Relaxed structures: Cmc21 Ca3Ti2O7(100) on Fm-3m BaO(100)

1 cell of Ca3Ti2O7(100) on 2 of BaO(100), with [001] along [001]; the film is strained by +2.2% and +1.5% in the plane and −1.4% along its normal. The learned potential PET-MAD placed the film on the substrate, for up to three pairs of terminations. DFT then relaxed up to 6 Å on each side of the interface, with the rest of the substrate held and the rest of the film rigid, and the same atoms of each slab alone.

The interface (14 Ba, 12 Ca, 42 O and 8 Ti atoms), relaxed in r2SCAN+rVV10:
76
Lattice="3.9007 3.9007 0 -3.9007 3.9007 0 0 0 50.4" pbc="T T F"
Ba -0.001 3.9 7.194
Ba 3.9 3.9 7.194
O -1.955 5.843 7.332
O 1.946 5.843 7.332
Ba -1.947 1.954 9.924
Ba 1.953 1.954 9.924
O -0.007 3.905 9.866
O 3.893 3.905 9.866
Ba 0 0 12.704
O -1.95 1.95 12.704
O 1.95 1.95 12.704
Ba 0 3.901 12.704
O 0 0 15.462
Ba -1.95 1.95 15.462
Ba 1.95 1.95 15.462
O 0 3.901 15.462
Ba 0 0 18.22
O -1.95 1.95 18.22
O 1.95 1.95 18.22
Ba 0 3.901 18.22
O 0.001 3.862 20.929
O 3.86 3.904 20.929
Ba -1.948 1.959 20.978
Ba -1.94 5.852 20.978
Ba 0.028 0.04 23.715
Ba 0.044 3.925 23.715
O -2.014 2.017 23.858
O -1.881 5.785 23.858
O 0.054 3.374 26.16
O 3.375 3.951 26.161
Ca -1.827 1.968 26.291
Ca 1.972 2.072 26.291
O -2.094 4.083 27.708
O 0.184 5.705 27.711
Ti -0.044 3.842 28.003
Ti 3.847 3.853 28.003
O -0.424 1.791 28.321
O 1.793 3.475 28.323
Ca 1.704 1.719 29.909
O -0.385 4.118 29.904
Ca 1.724 5.591 29.907
O 0.221 7.42 29.906
O -0.401 1.804 31.504
O 1.797 3.506 31.501
Ti -0.062 3.808 31.809
Ti -0.056 7.721 31.818
O -2.093 4.054 32.064
O 0.139 5.715 32.061
Ca -1.869 1.932 33.473
Ca 1.958 2.034 33.478
O 0.047 3.417 33.686
O 3.417 3.953 33.689
O -1.904 5.368 35.682
O 1.467 5.903 35.679
Ca -3.817 3.882 35.894
Ca 0.007 3.983 35.89
O -0.141 2.103 37.302
O 2.091 3.765 37.307
Ti -2.014 5.757 37.559
Ti 1.893 5.768 37.551
O -2.35 3.754 37.865
O -0.152 5.456 37.867
Ca -0.237 3.66 39.437
Ca -0.233 7.543 39.441
O 1.576 2.163 39.458
O 2.169 5.481 39.458
O -2.405 3.739 41.068
O -0.161 5.395 41.064
Ti -2.003 5.79 41.39
Ti 1.905 5.79 41.391
O -0.139 2.146 41.645
O 2.148 3.76 41.642
Ca -3.728 3.885 42.976
Ca -0.003 4.069 42.977
O -1.914 5.33 43.21
O 1.428 5.882 43.209

The strained slab of Cmc21 Ca3Ti2O7(100) alone (12 Ca, 28 O and 8 Ti atoms), relaxed in r2SCAN+rVV10:
48
Lattice="3.9007 3.9007 0 -3.9007 3.9007 0 0 0 30.24" pbc="T T F"
O 0.046 3.374 6.595
O 3.376 3.944 6.596
Ca -1.771 1.947 6.826
Ca 1.95 2.128 6.827
O -2.08 4.116 8.152
O 0.218 5.719 8.155
Ti -0.049 3.852 8.413
Ti -0.045 7.75 8.413
O -0.451 1.794 8.746
O 1.796 3.447 8.748
O -0.37 4.123 10.34
O 0.227 7.433 10.341
Ca 1.704 1.711 10.365
Ca 1.716 5.59 10.363
O -0.397 1.807 11.939
O 1.801 3.509 11.937
Ti -0.058 3.811 12.245
Ti -0.052 7.724 12.253
O -2.089 4.058 12.499
O 0.143 5.718 12.497
Ca -1.865 1.935 13.908
Ca 1.962 2.037 13.913
O 0.051 3.42 14.121
O 3.421 3.956 14.125
O -1.9 5.371 16.117
O 1.471 5.906 16.114
Ca -3.813 3.885 16.33
Ca 0.011 3.986 16.325
O -0.137 2.106 17.738
O 2.095 3.768 17.742
Ti -2.01 5.76 17.994
Ti 1.897 5.771 17.986
O -2.346 3.757 18.3
O -0.148 5.46 18.302
O 1.581 2.166 19.894
Ca -0.233 3.663 19.873
O 2.173 5.484 19.893
Ca -0.229 7.546 19.877
O -2.401 3.742 21.503
O -0.157 5.399 21.499
Ti -1.999 5.794 21.826
Ti 1.909 5.793 21.827
O -0.134 2.149 22.08
O 2.152 3.763 22.077
Ca -3.724 3.888 23.411
Ca 0.001 4.072 23.412
O -1.909 5.333 23.645
O 1.432 5.885 23.644
